Relaxed structures from a DFT study of Ta on Pt's site at the coherent twin boundary on (111) in Pt (Fm-3m)

They can include metastable forms and reference structures, such as a clean host or a free molecule. Learned potentials proposed many of the starting structures, and made any amorphous part.

A guest at one site (Pt191Ta), relaxed in r2SCAN:
192
Lattice="8.3613 -4.8274 0 0 9.6548 0 0 0 36.4897" pbc="T T T"
Pt 5.546 -3.202 2.246
Pt 1.374 -0.794 2.204
Pt 4.165 -0.789 2.236
Pt 6.962 -0.826 2.236
Pt 0 1.587 2.204
Pt 2.815 1.625 2.246
Pt 5.595 1.615 2.236
Pt 1.399 4.002 2.236
Pt 4.196 4.038 2.236
Pt 6.987 4.034 2.204
Pt 0 6.404 2.246
Pt 2.766 6.442 2.236
Pt 6.966 -4.022 4.494
Pt 2.791 -1.611 4.521
Pt 5.569 -1.606 4.521
Pt 1.396 0.806 4.494
Pt 4.186 0.808 4.521
Pt 6.968 0.799 4.521
Pt 0 3.223 4.521
Pt 2.792 3.221 4.521
Pt 5.57 3.216 4.521
Pt 1.393 5.626 4.521
Pt 4.176 5.635 4.521
Pt 0 8.043 4.494
Pt 4.189 -2.419 6.802
Pt 6.972 -2.414 6.784
Pt 0 0 6.768
Pt 2.785 -0.003 6.784
Pt 5.574 0 6.793
Pt 1.39 2.414 6.784
Pt 4.172 2.409 6.802
Pt 6.966 2.417 6.784
Pt 0 4.838 6.802
Pt 2.787 4.827 6.793
Pt 5.576 4.824 6.784
Pt 1.395 7.245 6.784
Pt 5.576 -3.219 9.09
Pt 1.393 -0.805 9.082
Pt 4.181 -0.805 9.093
Pt 6.968 -0.803 9.093
Pt 0 1.609 9.082
Pt 2.785 1.608 9.09
Pt 5.573 1.609 9.093
Pt 1.393 4.024 9.093
Pt 4.18 4.022 9.093
Pt 6.968 4.023 9.082
Pt 0 6.439 9.09
Pt 2.788 6.436 9.093
Pt 4.18 -2.414 11.392
Pt 6.968 -2.415 11.388
Pt 0 0 11.384
Pt 2.786 0 11.388
Pt 5.574 0 11.393
Pt 1.393 2.413 11.388
Pt 4.181 2.414 11.392
Pt 6.968 2.415 11.388
Pt 0 4.827 11.392
Pt 2.787 4.827 11.393
Pt 5.575 4.828 11.388
Pt 1.393 7.242 11.388
Pt 6.968 -4.023 13.658
Pt 2.787 -1.609 13.659
Pt 5.575 -1.609 13.66
Pt 1.393 0.804 13.658
Pt 4.18 0.804 13.66
Pt 6.968 0.805 13.66
Pt 0 3.218 13.659
Pt 2.787 3.218 13.66
Pt 5.575 3.218 13.659
Pt 1.394 5.633 13.66
Pt 4.181 5.632 13.66
Pt 0 8.046 13.658
Pt 5.574 -3.218 15.933
Pt 1.393 -0.805 15.932
Pt 4.181 -0.805 15.933
Pt 6.968 -0.805 15.933
Pt 0 1.609 15.932
Pt 2.787 1.609 15.933
Pt 5.574 1.609 15.933
Pt 1.393 4.023 15.933
Pt 4.181 4.023 15.933
Pt 6.968 4.023 15.932
Pt 0 6.437 15.933
Pt 2.787 6.437 15.933
Pt 4.181 -2.414 18.208
Pt 6.968 -2.414 18.208
Pt 0 0 18.208
Pt 2.787 0 18.208
Pt 5.574 0 18.208
Pt 1.393 2.413 18.208
Pt 4.181 2.414 18.208
Pt 6.968 2.414 18.208
Pt 0 4.827 18.208
Pt 2.787 4.827 18.208
Pt 5.574 4.827 18.208
Pt 1.393 7.241 18.208
Pt 6.968 -4.023 20.484
Pt 2.787 -1.609 20.483
Pt 5.574 -1.609 20.482
Pt 1.393 0.805 20.484
Pt 4.181 0.805 20.482
Pt 6.968 0.805 20.482
Pt 0 3.218 20.483
Pt 2.787 3.218 20.482
Pt 5.574 3.218 20.483
Pt 1.393 5.632 20.482
Pt 4.181 5.632 20.482
Pt 0 8.046 20.484
Pt 5.575 -3.218 22.756
Pt 1.393 -0.804 22.758
Pt 4.18 -0.804 22.755
Pt 6.968 -0.805 22.755
Pt 0 1.608 22.758
Pt 2.787 1.609 22.756
Pt 5.575 1.609 22.755
Pt 1.394 4.022 22.755
Pt 4.181 4.023 22.755
Pt 6.968 4.023 22.758
Pt 0 6.437 22.756
Pt 2.787 6.437 22.755
Pt 4.181 -2.414 25.023
Pt 6.968 -2.415 25.027
Pt 0 0 25.031
Pt 2.786 0 25.027
Pt 5.574 0 25.023
Pt 1.393 2.413 25.027
Pt 4.18 2.414 25.023
Pt 6.968 2.415 25.027
Pt 0 4.828 25.023
Pt 2.787 4.827 25.023
Pt 5.575 4.827 25.027
Pt 1.393 7.242 25.027
Pt 6.968 -4.023 27.333
Pt 2.785 -1.608 27.325
Pt 5.573 -1.609 27.323
Pt 1.393 0.805 27.333
Pt 4.181 0.805 27.323
Pt 6.968 0.803 27.323
Pt 0 3.216 27.325
Pt 2.788 3.219 27.323
Pt 5.576 3.219 27.325
Pt 1.393 5.631 27.323
Pt 4.18 5.633 27.323
Pt 0 8.046 27.333
Pt 4.172 -2.409 29.613
Pt 6.966 -2.417 29.632
Pt 0 0 29.647
Pt 2.785 0.003 29.632
Pt 5.574 0 29.622
Pt 1.395 2.41 29.632
Pt 4.189 2.419 29.613
Pt 6.972 2.414 29.632
Pt 0 4.817 29.613
Pt 2.787 4.827 29.622
Pt 5.576 4.831 29.632
Pt 1.39 7.241 29.632
Pt 5.57 -3.216 31.894
Pt 1.396 -0.806 31.922
Pt 4.186 -0.808 31.894
Pt 6.968 -0.799 31.894
Pt 0 1.611 31.922
Pt 2.791 1.611 31.894
Pt 5.569 1.606 31.894
Pt 1.393 4.029 31.894
Pt 4.176 4.02 31.894
Pt 6.966 4.022 31.922
Pt 0 6.432 31.894
Pt 2.792 6.434 31.894
Pt 6.987 -4.034 34.211
Pt 2.815 -1.625 34.169
Pt 5.595 -1.615 34.179
Pt 1.374 0.794 34.211
Pt 4.165 0.789 34.179
Pt 6.962 0.826 34.179
Pt 2.766 3.213 34.179
Pt 5.546 3.202 34.169
Pt 0 3.25 34.169
Pt 4.196 5.616 34.179
Pt 1.399 5.653 34.179
Pt 0 8.068 34.211
Pt 4.181 -2.414 36.453
Pt 6.985 -2.443 36.453
Ta 0 0 36.453
Pt 2.753 0 36.453
Pt 5.574 0 36.453
Pt 1.377 2.384 36.453
Pt 4.181 2.414 36.453
Pt 6.985 2.443 36.453
Pt 0 4.827 36.453
Pt 2.787 4.827 36.453
Pt 5.608 4.827 36.453
Pt 1.377 7.271 36.453
